Relaxed point defects in Mg2Hg3S5 (I-4m2)

Each is one defect in a periodic cell, named by the atoms that it adds and removes. Nearby atoms may have rearranged, and its site needn't be the most stable one. Unless it was free, the lattice is the bulk crystal's, which may come from another functional.

S in place of one Mg atom (Hg27Mg17S46, charge -2), relaxed in r2SCAN+rVV10:
90
Lattice="12.358 0 0 0 12.358 0 6.179 6.179 14.3069" pbc="T T T"
Hg 8.433 4.318 0.156
Hg 3.997 4.111 0.423
S 12.346 2.092 1.507
S 12.365 6.193 1.496
S 4.091 6.344 1.504
S 8.284 6.397 1.545
S 4.102 10.289 1.471
S 12.352 10.316 1.511
S 8.238 10.387 1.49
S 4.034 1.876 1.636
S 8.281 2.047 1.608
Mg 6.17 2.026 2.816
Mg 2.05 6.23 2.817
Mg 6.181 6.233 2.758
Mg 10.328 6.238 2.83
Mg 2.06 10.306 2.805
Mg 6.165 10.311 2.771
Mg 10.287 10.326 2.812
Mg 1.982 2 2.901
Mg 10.327 2.036 2.873
S 6.134 4.149 4.022
S 2.056 4.14 4.079
S 10.303 4.152 4.098
S 2.031 8.268 4.142
S 6.148 8.268 4.108
S 10.321 8.285 4.146
S 6.165 12.333 4.132
S 1.996 12.309 4.193
S 10.346 12.345 4.181
Hg 8.182 4.126 5.543
Hg 12.355 4.138 5.634
Hg 4.106 4.205 5.607
Hg 8.219 8.269 5.608
Hg 4.1 12.355 5.645
Hg 8.235 12.353 5.632
Hg 4.102 8.323 5.65
Hg 12.355 8.356 5.712
Hg 12.338 12.347 5.825
S 4.113 6.231 7.133
S 8.191 6.173 7.071
S 12.358 6.207 7.111
S 8.219 10.295 7.131
S 4.205 14.477 7.073
S 8.254 14.462 7.066
S 4.043 10.332 7.195
S 12.477 14.494 7.154
S 12.34 10.298 7.286
Hg 10.262 6.082 8.577
Hg 6.154 10.342 8.617
Hg 10.365 14.332 8.581
Hg 6.259 14.395 8.64
Hg 6.183 6.23 8.651
Hg 14.394 6.209 8.661
Hg 14.635 14.319 8.71
Hg 10.209 10.358 8.81
Hg 14.39 10.479 8.887
S 10.204 8.133 10.06
S 10.293 12.44 10.117
S 10.283 16.443 10.121
S 6.171 16.499 10.13
S 14.442 16.503 10.125
S 6.163 8.284 10.183
S 14.414 8.252 10.169
S 6.188 12.369 10.19
S 14.331 12.485 10.291
Mg 12.269 8.359 11.381
Mg 16.436 12.425 11.447
Mg 12.364 16.393 11.42
Mg 8.235 16.479 11.434
Mg 8.244 8.251 11.48
Mg 16.451 8.272 11.491
Mg 8.309 12.361 11.457
Mg 16.475 16.517 11.46
S 11.947 10.738 11.823
S 12.339 6.156 12.648
S 12.391 14.284 12.592
S 8.208 6.175 12.771
S 16.454 6.211 12.792
S 8.374 10.299 12.824
S 16.514 10.351 12.785
S 8.225 14.435 12.767
S 16.483 14.475 12.787
S 12.421 9.659 13.542
Hg 10.452 14.533 14.061
Hg 14.262 14.628 14.141
Hg 10.344 6.156 14.2
Hg 14.306 6.32 14.247
Hg 6.277 10.324 14.225
Hg 18.511 6.202 14.305
Hg 6.178 14.437 14.279

S in place of one Mg atom (Hg27Mg17S46, charge +1, atomic moments summing to 0.7 μB), loosely relaxed in r2SCAN+rVV10:
90
Lattice="12.358 0 0 0 12.358 0 6.179 6.179 14.3069" pbc="T T T"
Hg 4.18 4.091 0.043
Hg 8.186 4.09 0.042
Hg 4.121 12.351 0.046
Hg 8.242 12.354 0.044
Hg 12.362 12.357 0.034
Hg 4.133 8.236 0.085
Hg 8.238 8.238 0.092
S 12.355 2.1 1.485
S 4.11 6.162 1.547
S 8.241 6.161 1.549
S 12.356 6.174 1.51
S 12.356 10.256 1.49
S 4.104 2.045 1.566
S 8.246 2.044 1.568
S 4.103 10.314 1.574
S 8.251 10.317 1.576
Mg 6.175 2.047 2.839
Mg 2.034 2.066 2.818
Mg 10.318 2.065 2.819
Mg 2.054 6.172 2.818
Mg 6.175 6.174 2.833
Mg 10.299 6.17 2.818
Mg 2.032 10.284 2.829
Mg 6.176 10.296 2.844
Mg 10.322 10.283 2.829
S 2.073 4.119 4.138
S 6.176 4.113 4.142
S 10.281 4.119 4.139
S 2.085 8.225 4.139
S 6.18 8.233 4.15
S 10.272 8.224 4.138
S 2.042 12.356 4.123
S 10.315 12.355 4.124
S 6.175 12.351 4.16
Hg 4.129 4.153 5.642
Hg 8.222 4.157 5.643
Hg 12.355 4.229 5.578
Hg 12.357 8.181 5.563
Hg 4.091 12.374 5.611
Hg 8.261 12.372 5.605
Hg 12.357 12.427 5.621
Hg 4.137 8.248 5.661
Hg 8.221 8.251 5.663
S 12.364 10.291 7.054
S 12.361 14.488 7.088
S 4.121 6.187 7.18
S 8.248 6.189 7.181
S 12.364 6.203 7.187
S 4.155 10.332 7.175
S 8.216 10.335 7.176
S 4.167 14.414 7.157
S 8.193 14.414 7.153
Hg 10.333 9.958 8.477
Hg 14.402 9.955 8.475
Hg 10.284 14.658 8.499
Hg 14.436 14.658 8.504
Hg 10.303 6.139 8.681
Hg 14.432 6.139 8.681
Hg 6.187 6.161 8.678
Hg 6.189 10.284 8.739
Hg 6.183 14.41 8.739
S 10.602 12.348 9.927
S 14.104 12.348 9.929
S 6.174 8.217 10.203
S 10.297 8.2 10.225
S 14.41 8.2 10.225
S 6.176 12.353 10.246
S 6.174 16.479 10.211
S 10.3 16.47 10.228
S 14.409 16.471 10.23
S 12.354 12.541 11.058
Mg 8.222 8.233 11.522
Mg 12.353 8.236 11.55
Mg 16.484 8.231 11.523
Mg 8.332 12.353 11.491
Mg 16.378 12.352 11.491
Mg 8.226 16.478 11.526
Mg 16.481 16.476 11.529
Mg 12.353 16.529 11.553
S 8.246 6.177 12.818
S 12.359 6.202 12.847
S 16.473 6.176 12.819
S 8.291 10.314 12.778
S 16.427 10.313 12.778
S 8.289 14.394 12.779
S 16.431 14.392 12.781
S 12.36 10.218 12.871
S 12.364 14.602 12.964
Hg 6.182 10.338 14.234
Hg 6.184 14.374 14.247

S in place of one Mg atom (Hg27Mg17S46, charge -1, atomic moments summing to 0.7 μB), loosely relaxed in r2SCAN+rVV10:
90
Lattice="12.358 0 0 0 12.358 0 6.179 6.179 14.3069" pbc="T T T"
Hg 12.349 0.012 0.006
Hg 3.859 4.18 0.314
Hg 8.482 4.213 0.307
S 12.351 2.087 1.506
S 12.347 6.191 1.51
S 4.087 6.337 1.519
S 8.249 6.359 1.523
S 4.104 10.324 1.49
S 12.349 10.313 1.518
S 8.239 10.355 1.498
S 4.079 1.98 1.565
S 8.267 2.008 1.566
Mg 6.171 2.062 2.826
Mg 2.038 6.223 2.832
Mg 6.169 6.208 2.787
Mg 10.298 6.232 2.834
Mg 2.055 10.311 2.812
Mg 6.168 10.319 2.786
Mg 10.289 10.32 2.819
Mg 2.021 2.033 2.863
Mg 10.326 2.041 2.865
S 2.055 4.136 4.102
S 6.175 4.144 4.084
S 10.285 4.144 4.103
S 2.029 8.269 4.141
S 6.163 8.263 4.098
S 10.311 8.276 4.145
S 6.17 12.361 4.119
S 2.019 12.342 4.161
S 10.32 12.351 4.166
Hg 8.223 4.119 5.635
Hg 12.344 4.128 5.635
Hg 4.115 4.154 5.626
Hg 8.219 8.238 5.611
Hg 4.112 8.269 5.623
Hg 4.109 12.384 5.635
Hg 8.223 12.386 5.641
Hg 12.352 8.315 5.702
Hg 12.348 12.336 5.751
S 4.127 6.207 7.129
S 8.228 6.19 7.126
S 12.356 6.194 7.128
S 4.117 10.313 7.124
S 8.198 10.296 7.106
S 8.27 14.437 7.144
S 4.147 14.452 7.12
S 12.384 14.46 7.15
S 12.346 10.299 7.242
Hg 10.301 6.162 8.644
Hg 14.416 6.181 8.645
Hg 6.164 10.338 8.642
Hg 6.211 14.408 8.641
Hg 6.181 6.217 8.656
Hg 10.197 10.392 8.694
Hg 14.473 10.428 8.725
Hg 10.355 14.346 8.712
Hg 14.473 14.37 8.689
S 10.251 8.236 10.123
S 14.444 8.252 10.126
S 6.17 16.494 10.141
S 10.276 16.481 10.149
S 14.429 16.495 10.145
S 6.169 8.274 10.179
S 6.161 12.369 10.189
S 10.293 12.366 10.196
S 14.377 12.412 10.202
Mg 12.345 8.352 11.369
Mg 12.354 16.427 11.448
Mg 8.238 8.235 11.477
Mg 16.458 8.245 11.478
Mg 8.25 12.383 11.467
Mg 16.425 12.397 11.464
Mg 8.222 16.476 11.459
Mg 16.477 16.487 11.462
S 12.332 10.953 11.733
S 12.361 14.323 12.609
S 12.351 6.188 12.662
S 8.221 6.178 12.781
S 16.478 6.189 12.783
S 8.263 10.305 12.793
S 16.435 10.316 12.79
S 8.224 14.436 12.79
S 16.475 14.447 12.793
S 12.353 9.756 13.403
Hg 10.441 14.554 14.115
Hg 14.263 14.603 14.131
Hg 10.35 6.17 14.212
Hg 14.348 6.211 14.215
Hg 6.17 10.328 14.264
Hg 18.528 14.437 14.291

S in place of one Hg atom (Hg26Mg18S46, charge +2), relaxed in r2SCAN+rVV10:
90
Lattice="12.358 0 0 0 12.358 0 6.179 6.179 14.3069" pbc="T T T"
Hg 0.002 4.116 0.007
Hg 4.117 4.106 0
Hg 8.253 4.103 0.006
Hg 12.358 8.248 0.014
Hg 8.254 8.262 0.011
S 8.248 2.048 1.518
S 4.115 2.052 1.51
S 12.357 2.054 1.495
S 4.131 6.18 1.488
S 8.225 6.179 1.491
S 12.357 6.179 1.531
S 4.117 10.305 1.513
S 8.252 10.315 1.521
S 12.36 10.31 1.497
Mg 2.05 2.036 2.793
Mg 6.179 2.039 2.797
Mg 10.314 2.04 2.804
Mg 2.089 6.174 2.779
Mg 6.177 6.176 2.796
Mg 10.268 6.177 2.781
Mg 2.051 10.313 2.798
Mg 6.182 10.311 2.799
Mg 10.318 10.317 2.808
S 2.104 4.104 4.121
S 6.174 4.11 4.098
S 10.251 4.109 4.126
S 2.105 8.242 4.123
S 6.179 8.241 4.101
S 10.258 8.244 4.127
S 2 12.355 4.111
S 6.181 12.354 4.125
S 10.352 12.359 4.137
Hg 12.358 4.342 5.414
Hg 12.361 7.958 5.406
Hg 4.045 12.369 5.493
Hg 8.293 12.371 5.525
Hg 4.165 4.157 5.642
Hg 8.18 4.167 5.636
Hg 4.169 8.217 5.643
Hg 8.188 8.212 5.64
S 12.345 12.363 6.078
S 4.149 10.331 7.08
S 8.213 10.322 7.088
S 4.149 14.396 7.082
S 8.209 14.41 7.09
S 4.167 6.185 7.151
S 8.208 6.186 7.155
S 12.369 6.161 7.18
S 12.342 10.681 7.174
S 12.339 14.046 7.176
Hg 10.24 6.179 8.639
Hg 14.507 6.173 8.643
Hg 6.19 6.174 8.735
Hg 6.183 10.308 8.654
Hg 6.179 14.397 8.659
Hg 9.991 10.329 8.798
Hg 14.74 10.321 8.793
Hg 9.979 14.389 8.808
Hg 14.74 14.384 8.798
S 10.316 8.24 10.14
S 14.396 8.239 10.137
S 10.311 16.481 10.148
S 14.395 16.472 10.141
S 6.177 8.263 10.166
S 6.177 12.353 10.172
S 10.292 12.357 10.24
S 14.421 12.353 10.229
S 6.173 16.448 10.169
Mg 8.24 8.233 11.483
Mg 12.356 8.249 11.492
Mg 16.471 8.231 11.482
Mg 8.201 12.356 11.546
Mg 16.509 12.354 11.543
Mg 8.236 16.481 11.487
Mg 12.354 16.464 11.495
Mg 16.469 16.476 11.486
Mg 12.36 12.357 11.551
S 8.247 6.179 12.771
S 12.357 6.179 12.762
S 16.461 6.176 12.768
S 8.238 10.282 12.792
S 12.364 10.286 12.799
S 16.482 10.281 12.79
S 8.234 14.43 12.793
S 12.366 14.425 12.801
S 16.482 14.427 12.792
Hg 6.173 6.184 14.27
Hg 10.302 6.178 14.299
Hg 14.406 6.182 14.297
Hg 10.293 14.435 14.303

S in place of one Hg atom (Hg26Mg18S46, charge +1, atomic moments summing to 0.7 μB), relaxed in r2SCAN+rVV10:
90
Lattice="12.358 0 0 0 12.358 0 6.179 6.179 14.3069" pbc="T T T"
Hg 0.002 4.122 0.005
Hg 12.359 8.241 0.011
S 4.124 2.065 1.495
S 8.231 2.065 1.497
S 12.356 2.069 1.487
S 4.131 6.178 1.49
S 8.224 6.178 1.491
S 12.357 6.179 1.542
S 4.126 10.291 1.497
S 8.236 10.296 1.5
S 12.358 10.294 1.488
Mg 2.056 2.023 2.783
Mg 6.177 2.033 2.804
Mg 10.299 2.026 2.786
Mg 2.091 6.171 2.792
Mg 6.177 6.176 2.804
Mg 10.264 6.174 2.793
Mg 2.058 10.323 2.786
Mg 6.18 10.317 2.804
Mg 10.304 10.326 2.79
S 2.106 4.095 4.125
S 6.175 4.109 4.104
S 10.248 4.099 4.126
S 2.11 8.247 4.123
S 6.179 8.242 4.105
S 10.25 8.249 4.126
S 1.954 12.353 4.051
S 6.179 12.354 4.135
S 10.394 12.357 4.057
Hg 12.356 4.325 5.423
Hg 12.36 7.967 5.404
Hg 3.978 12.372 5.431
Hg 8.372 12.373 5.446
Hg 4.168 4.121 5.667
Hg 8.18 4.124 5.664
Hg 4.173 8.255 5.67
Hg 8.184 8.251 5.668
S 12.354 12.371 6.305
S 4.16 6.184 7.142
S 8.214 6.184 7.143
S 4.147 10.362 7.086
S 8.217 10.357 7.089
S 4.147 14.367 7.089
S 8.214 14.374 7.093
S 12.368 6.162 7.181
S 12.358 10.614 7.346
S 12.357 14.134 7.35
Hg 6.182 10.319 8.636
Hg 6.181 14.387 8.642
Hg 6.19 6.174 8.722
Hg 10.235 6.178 8.651
Hg 14.509 6.174 8.657
Hg 14.659 10.331 8.746
Hg 10.065 10.333 8.753
Hg 10.059 14.388 8.758
Hg 14.663 14.38 8.753
S 10.304 8.24 10.149
S 14.408 8.241 10.146
S 6.177 8.265 10.157
S 6.178 12.353 10.176
S 14.443 12.356 10.249
S 6.175 16.446 10.16
S 10.302 16.48 10.155
S 14.409 16.473 10.151
S 10.27 12.36 10.252
Mg 8.235 8.235 11.48
Mg 12.357 8.24 11.479
Mg 16.476 8.235 11.48
Mg 8.2 12.357 11.537
Mg 12.357 12.357 11.511
Mg 16.512 12.355 11.536
Mg 8.232 16.479 11.484
Mg 12.356 16.472 11.482
Mg 16.476 16.475 11.484
S 8.24 6.179 12.773
S 12.356 6.178 12.764
S 16.469 6.177 12.771
S 8.234 10.285 12.791
S 12.361 10.29 12.774
S 16.485 10.284 12.791
S 8.231 14.428 12.793
S 12.362 14.421 12.777
S 16.485 14.425 12.793
Hg 6.174 6.183 14.292
Hg 10.299 6.179 14.302
Hg 14.411 6.181 14.301
Hg 10.304 10.291 14.29
Hg 14.419 10.29 14.292
Hg 10.302 14.426 14.289
Hg 14.421 14.43 14.297

Mg in place of one S atom (Hg27Mg19S44, charge +2), relaxed in r2SCAN+rVV10:
90
Lattice="12.358 0 0 0 12.358 0 6.179 6.179 14.3069" pbc="T T T"
Hg 4.145 4.131 0.001
Hg 4.095 8.236 0.021
Hg 12.342 8.244 0.041
Hg 4.146 12.341 0.001
Hg 8.328 8.242 0.08
S 8.198 2.061 1.402
S 4.126 2.058 1.494
S 12.393 2.06 1.485
S 4.081 6.17 1.534
S 12.339 6.164 1.536
S 4.083 10.302 1.533
S 12.342 10.319 1.538
S 8.286 6.158 1.57
S 8.287 10.324 1.569
Mg 10.264 2.056 2.611
Mg 2.088 2.054 2.812
Mg 6.195 2.055 2.752
Mg 6.169 6.193 2.774
Mg 6.17 10.275 2.773
Mg 10.333 6.113 2.913
Mg 2.025 6.155 2.86
Mg 2.028 10.315 2.862
Mg 10.333 10.361 2.912
S 6.124 4.11 4.07
S 6.208 8.235 4.121
S 6.123 12.358 4.07
S 10.301 3.975 4.228
S 1.973 4.082 4.177
S 2.127 8.234 4.154
S 10.294 8.237 4.168
S 1.974 12.387 4.179
S 10.3 12.498 4.23
Hg 4.05 4.272 5.572
Hg 8.024 4.451 5.591
Hg 12.401 8.258 5.563
Hg 8.021 12.038 5.597
Hg 4.052 12.234 5.58
Hg 4.192 8.249 5.668
Hg 8.216 8.249 5.663
Mg 10.186 14.417 5.689
Hg 12.659 3.476 6.109
Hg 12.664 13.019 6.106
S 12.425 5.958 6.957
S 12.426 10.53 6.966
S 4.127 14.428 7.015
S 8.244 14.421 7.069
S 4.172 6.191 7.181
S 8.309 6.231 7.246
S 4.172 10.3 7.181
S 8.308 10.255 7.251
Hg 10.537 6.204 8.583
Hg 14.37 6.235 8.564
Hg 14.374 10.229 8.567
Hg 10.538 10.264 8.587
Hg 6.205 6.187 8.71
Hg 6.201 10.28 8.715
Hg 5.963 14.412 8.732
Hg 14.8 14.412 8.849
Hg 9.831 14.413 9.012
S 10.344 8.235 10.099
S 14.407 8.234 10.123
S 14.411 12.322 10.132
S 14.408 16.506 10.13
S 6.188 8.234 10.2
S 10.325 12.305 10.184
S 6.209 12.37 10.175
S 6.205 16.46 10.173
S 10.32 16.526 10.182
Mg 8.279 8.236 11.452
Mg 12.368 8.238 11.478
Mg 16.465 8.236 11.472
Mg 8.253 12.336 11.531
Mg 16.484 12.34 11.491
Mg 12.384 12.412 11.519
Mg 12.38 16.42 11.515
Mg 8.249 16.495 11.53
Mg 16.481 16.491 11.489
S 12.355 6.159 12.749
S 8.264 6.199 12.782
S 16.486 6.18 12.777
S 8.263 10.274 12.782
S 12.356 10.316 12.752
S 16.487 10.291 12.777
S 8.23 14.416 12.798
S 16.485 14.416 12.773
S 12.397 14.417 12.877
Hg 6.203 6.177 14.284
Hg 6.203 10.306 14.286
Hg 14.411 10.365 14.261
Hg 14.408 18.478 14.26

Mg in place of one S atom (Hg27Mg19S44, charge +4), relaxed in r2SCAN+rVV10:
90
Lattice="12.358 0 0 0 12.358 0 6.179 6.179 14.3069" pbc="T T T"
Hg 8.316 8.243 0.046
Hg 12.336 8.243 0.056
S 12.45 2.061 1.405
S 4.169 2.061 1.497
S 8.272 2.063 1.466
S 4.155 6.2 1.464
S 8.272 6.16 1.536
S 4.157 10.279 1.465
S 8.27 10.321 1.537
S 12.352 6.165 1.562
S 12.352 10.316 1.564
Mg 10.394 2.06 2.549
Mg 2.091 2.053 2.713
Mg 6.232 2.052 2.739
Mg 2.117 6.221 2.734
Mg 2.118 10.246 2.735
Mg 6.187 6.202 2.762
Mg 10.294 6.171 2.831
Mg 6.187 10.266 2.765
Mg 10.293 10.301 2.83
S 2.149 4.112 4.039
S 2.151 12.354 4.038
S 6.142 4.102 4.055
S 2.028 8.233 4.13
S 6.19 8.233 4.11
S 6.14 12.365 4.06
S 10.328 3.992 4.233
S 10.356 8.237 4.151
S 10.323 12.485 4.23
Hg 12.587 4.695 5.393
Hg 12.577 11.792 5.383
Hg 8.253 8.249 5.526
Hg 4.112 8.255 5.545
Mg 9.996 14.418 5.573
Hg 4.137 4.225 5.651
Hg 7.869 4.45 5.728
Hg 12.381 8.248 5.707
Hg 7.861 12.054 5.749
Hg 4.133 12.287 5.66
S 4.158 6.229 7.127
S 4.16 10.268 7.128
S 4.132 14.431 7.067
S 8.243 14.424 7.117
S 8.245 6.302 7.231
S 8.241 10.183 7.234
S 12.36 6.195 7.265
S 12.361 10.296 7.266
Hg 6.132 6.227 8.725
Hg 10.254 6.2 8.742
Hg 14.548 6.228 8.686
Hg 6.128 10.238 8.732
Hg 14.549 10.239 8.686
Hg 10.253 10.266 8.741
Hg 5.933 14.414 8.854
Hg 14.883 14.412 8.975
Hg 9.784 14.411 9.116
S 6.183 8.232 10.233
S 10.318 8.235 10.213
S 14.43 8.236 10.194
S 6.209 12.329 10.18
S 10.309 12.312 10.239
S 14.442 12.312 10.176
S 6.204 16.502 10.181
S 10.304 16.514 10.24
S 14.438 16.517 10.174
Mg 8.251 8.233 11.524
Mg 12.38 8.234 11.513
Mg 16.478 8.234 11.529
Mg 16.507 12.324 11.541
Mg 12.401 12.379 11.536
Mg 12.397 16.449 11.535
Mg 16.502 16.505 11.541
Mg 8.231 12.328 11.577
Mg 8.226 16.499 11.576
S 8.27 6.191 12.816
S 12.372 6.166 12.772
S 16.487 6.184 12.815
S 8.271 10.277 12.815
S 12.374 10.303 12.772
S 16.49 10.285 12.813
S 8.211 14.414 12.809
S 12.432 14.414 12.819
S 16.505 14.414 12.782
Hg 10.322 14.421 14.231
Hg 10.337 6.181 14.304
Hg 10.338 10.301 14.303
Hg 14.41 10.328 14.274
Hg 6.203 10.364 14.269
Hg 6.201 18.477 14.269
Hg 14.407 18.516 14.277

Mg in place of one S atom (Hg27Mg19S44, charge -2), loosely relaxed in r2SCAN+rVV10:
90
Lattice="12.358 0 0 0 12.358 0 6.179 6.179 14.3069" pbc="T T T"
Hg 0.041 0.019 0.03
Hg 12.355 4.113 0.006
Hg 8.271 8.231 0.037
Hg 4.111 12.359 0.012
Hg 12.322 8.237 0.09
S 8.153 2.095 1.402
S 4.097 2.076 1.471
S 12.337 2.069 1.538
S 4.118 6.216 1.466
S 4.105 10.253 1.459
S 8.242 10.299 1.531
S 8.303 6.17 1.577
S 12.318 6.152 1.561
S 12.318 10.321 1.564
Mg 10.189 2.099 2.681
Mg 2.066 2.038 2.828
Mg 6.15 2.058 2.776
Mg 2.066 6.202 2.811
Mg 6.172 6.218 2.778
Mg 2.067 10.24 2.812
Mg 6.145 10.271 2.791
Mg 10.271 10.357 2.922
Mg 10.327 6.074 2.996
S 2.114 4.134 4.019
S 6.116 4.142 4.039
S 2.164 12.296 4.031
S 6.036 12.346 4.047
S 6.185 8.24 4.138
S 10.049 12.485 4.088
S 2.02 8.221 4.153
S 10.335 8.234 4.152
S 10.323 3.96 4.284
Hg 4.104 4.057 5.649
Hg 8.048 4.242 5.63
Hg 4.087 8.239 5.644
Hg 8.274 8.247 5.66
Hg 7.944 12.296 5.665
Hg 4.045 12.456 5.726
Hg 12.571 12.926 5.754
Hg 12.349 8.193 5.858
Mg 10.396 14.396 5.859
Hg 13.364 3.319 6.314
S 12.364 5.974 7.021
S 12.388 10.443 7.016
S 4.099 6.17 7.149
S 8.24 14.444 7.06
S 8.295 6.204 7.191
S 4.125 10.304 7.151
S 8.282 10.3 7.178
S 4.119 14.436 7.253
Hg 11.068 14.185 8.531
Hg 6.175 6.175 8.605
Hg 14.302 6.176 8.624
Hg 6.193 10.271 8.635
Hg 14.352 10.352 8.625
Hg 10.482 6.021 8.706
Hg 10.466 10.377 8.658
Hg 6.173 14.422 8.673
Hg 13.962 14.62 8.712
S 10.302 8.213 10.092
S 14.41 8.283 10.143
S 14.415 12.445 10.121
S 6.175 8.224 10.175
S 6.186 12.344 10.166
S 10.289 16.408 10.231
S 6.21 16.495 10.179
S 10.26 12.248 10.326
S 14.465 16.648 10.346
Mg 8.266 8.222 11.436
Mg 12.336 8.253 11.436
Mg 16.465 12.398 11.434
Mg 16.462 8.262 11.464
Mg 8.204 12.336 11.523
Mg 12.371 12.355 11.461
Mg 8.263 16.471 11.489
Mg 12.335 16.514 11.496
Mg 16.542 16.521 11.534
S 8.234 6.183 12.789
S 12.333 6.22 12.795
S 16.512 6.232 12.828
S 8.211 10.256 12.798
S 12.36 10.301 12.771
S 16.485 10.339 12.76
S 8.17 14.41 12.817
S 12.419 14.419 12.78
S 16.496 14.427 12.799
Hg 10.313 14.416 14.194
Hg 10.297 10.317 14.285
Hg 14.411 10.375 14.254
Hg 14.404 18.502 14.269

Mg in place of one S atom (Hg27Mg19S44, charge -4), loosely relaxed in r2SCAN+rVV10:
90
Lattice="12.358 0 0 0 12.358 0 6.179 6.179 14.3069" pbc="T T T"
Hg 12.339 8.233 0.232
Hg 0.694 3.393 0.484
Hg 11.402 0.738 1.097
S 8.224 2.2 1.136
S 4.16 1.954 1.243
S 8.149 6.125 1.466
S 12.263 6.091 1.497
S 4.031 6.238 1.497
S 8.336 10.227 1.454
S 4.195 10.341 1.493
S 12.412 10.366 1.499
Mg 6.248 2.098 2.442
Mg 10.225 5.803 2.81
Mg 1.924 6.278 2.803
Mg 10.407 10.095 2.824
Mg 6.302 10.446 2.833
Mg 2.089 10.61 2.791
Mg 12.631 2.514 2.911
Mg 6.082 6.034 2.862
Mg 9.402 13.672 3.104
Mg 3.343 2.494 3.468
S 1.684 12.993 3.7
S 10.6 3.457 3.831
S 7.088 12.617 3.755
S 5.408 3.847 3.915
S 10.269 7.972 4.097
S 6.195 8.249 4.057
S 2.08 8.417 4.07
S 1.842 4.253 4.219
S 10.351 11.891 4.488
Hg 8.085 4.885 4.69
Hg 4.313 11.688 4.688
Hg 12.338 8.318 5.525
Hg 4.152 8.453 5.596
Hg 8.23 8.116 5.668
Hg 12.512 12.475 5.702
Hg 12.03 4.126 5.86
Hg 3.974 4.192 6.147
Hg 8.253 12.323 6.104
S 4.043 14.184 6.888
S 8.226 14.683 6.895
S 12.254 6.248 7.166
S 4.074 6.372 7.223
S 12.482 10.297 7.161
S 8.205 6.113 7.256
S 8.192 10.142 7.278
S 4.148 10.361 7.261
S 12.351 14.418 7.32
Hg 6.149 14.424 8.326
Hg 10.382 10.327 8.602
Hg 14.607 14.317 8.639
Hg 10.043 14.492 8.587
Hg 14.304 6.146 8.681
Hg 6.21 6.175 8.756
Hg 10.156 6.24 8.787
Hg 6.083 10.239 8.837
Hg 14.522 10.177 8.753
S 10.303 12.422 10.094
S 6.222 12.471 10.054
S 6.125 16.363 10.081
S 14.436 16.417 10.147
S 10.356 8.309 10.22
S 14.473 12.322 10.219
S 10.253 16.469 10.218
S 6.187 8.197 10.277
S 14.425 8.163 10.281
Mg 8.241 12.429 11.425
Mg 12.354 12.398 11.424
Mg 12.359 16.446 11.445
Mg 8.285 8.219 11.537
Mg 16.593 12.323 11.481
Mg 8.135 16.535 11.497
Mg 16.501 16.474 11.501
Mg 12.37 8.245 11.574
Mg 16.499 8.216 11.613
S 8.311 10.366 12.641
S 12.304 6.123 12.759
S 16.576 6.127 12.802
S 7.947 6.195 12.791
S 16.81 10.309 12.778
S 12.39 10.37 12.752
S 12.346 14.416 12.777
S 16.545 14.391 12.762
S 8.164 14.45 12.772
Hg 14.677 10.507 13.969
Hg 10.032 18.361 14.05
Hg 14.486 14.35 14.249
Hg 14.455 18.46 14.172
Hg 10.275 10.361 14.263
Hg 10.217 14.474 14.264

Mg in place of one S atom (Hg27Mg19S44, charge +1, atomic moments summing to 0.6 μB), relaxed in r2SCAN+rVV10:
90
Lattice="12.358 0 0 0 12.358 0 6.179 6.179 14.3069" pbc="T T T"
Hg 4.145 4.127 -0.001
Hg 4.098 8.237 0.016
Hg 8.306 8.238 0.067
Hg 12.335 8.239 0.057
S 8.163 2.057 1.377
S 4.115 2.058 1.485
S 12.378 2.06 1.492
S 4.098 6.173 1.521
S 12.343 6.162 1.538
S 4.1 10.301 1.521
S 12.345 10.319 1.537
S 8.282 6.16 1.554
S 8.285 10.318 1.555
Mg 10.227 2.056 2.593
Mg 2.08 2.065 2.823
Mg 6.177 2.06 2.761
Mg 6.175 6.195 2.783
Mg 6.178 10.279 2.783
Mg 10.327 6.116 2.905
Mg 2.041 6.158 2.854
Mg 2.043 10.319 2.852
Mg 10.33 10.359 2.907
S 6.116 4.115 4.077
S 2.08 8.24 4.122
S 6.201 8.238 4.121
S 10.329 8.237 4.135
S 1.987 12.384 4.15
S 6.121 12.36 4.074
S 10.265 3.968 4.172
S 1.957 4.098 4.16
S 10.28 12.505 4.18
Hg 4.017 4.262 5.559
Hg 8.078 4.403 5.569
Hg 4.127 8.245 5.62
Hg 8.265 8.251 5.613
Hg 8.081 12.082 5.567
Hg 4.036 12.233 5.577
Hg 12.396 8.245 5.689
Mg 10.319 14.419 5.718
Hg 12.635 3.519 6.199
Hg 12.683 12.976 6.172
S 12.407 6.036 7.021
S 12.427 10.457 7.013
S 4.155 14.427 7.022
S 8.299 14.421 7.051
S 4.157 6.196 7.167
S 8.292 6.233 7.213
S 4.161 10.288 7.172
S 8.299 10.256 7.218
Hg 10.48 6.222 8.596
Hg 14.375 6.25 8.579
Hg 10.505 10.231 8.58
Hg 14.379 10.215 8.586
Hg 6.199 6.192 8.675
Hg 6.203 10.269 8.679
Hg 6.009 14.409 8.723
Hg 14.826 14.404 8.846
Hg 9.857 14.418 9.028
S 10.321 8.24 10.145
S 14.431 12.321 10.15
S 14.427 16.5 10.139
S 6.194 8.233 10.193
S 14.431 8.232 10.168
S 10.311 12.296 10.188
S 6.213 12.359 10.172
S 6.209 16.468 10.17
S 10.303 16.535 10.203
Mg 8.265 8.244 11.472
Mg 12.369 8.24 11.473
Mg 16.487 8.236 11.485
Mg 8.251 12.337 11.537
Mg 16.497 12.339 11.5
Mg 12.382 12.41 11.499
Mg 12.385 16.426 11.499
Mg 8.239 16.5 11.544
Mg 16.491 16.492 11.493
S 12.349 6.158 12.739
S 12.35 10.321 12.74
S 8.252 6.204 12.795
S 16.491 6.179 12.784
S 8.253 10.281 12.796
S 16.492 10.291 12.787
S 8.221 14.418 12.802
S 16.49 14.417 12.777
S 12.391 14.418 12.853
Hg 14.398 18.469 14.249
Hg 6.195 6.176 14.303
Hg 6.196 10.304 14.304
Hg 14.399 10.362 14.253
Hg 10.322 18.52 14.305
